Relaxed crystal structures

SrMn3O4 (Pm-3n), relaxed in r2SCAN+U:
{"group": "Pm-3n", "cell": {"a": 5.946}, "sites": [["Sr", "2a", 0, 0, 0], ["Mn", "6c", 0.25, 0, 0.5], ["O", "8e", 0.25, 0.25, 0.25]]}

SrMn4O5 (C2/c), relaxed in r2SCAN+U:
{"group": "C2/c", "cell": {"a": 18.046, "b": 5.974, "c": 5.457, "beta": 92.01}, "sites": [["Sr", "4e", 0, 0.2027, 0.25], ["O", "4e", 0, 0.7928, 0.25], ["Mn", "8f", 0.1097, 0.6794, 0.2912], ["O", "8f", 0.1173, 0.3604, 0.1641], ["Mn", "8f", 0.2031, 0.1762, 0.2939], ["O", "8f", 0.1984, 0.8538, 0.1761]]}
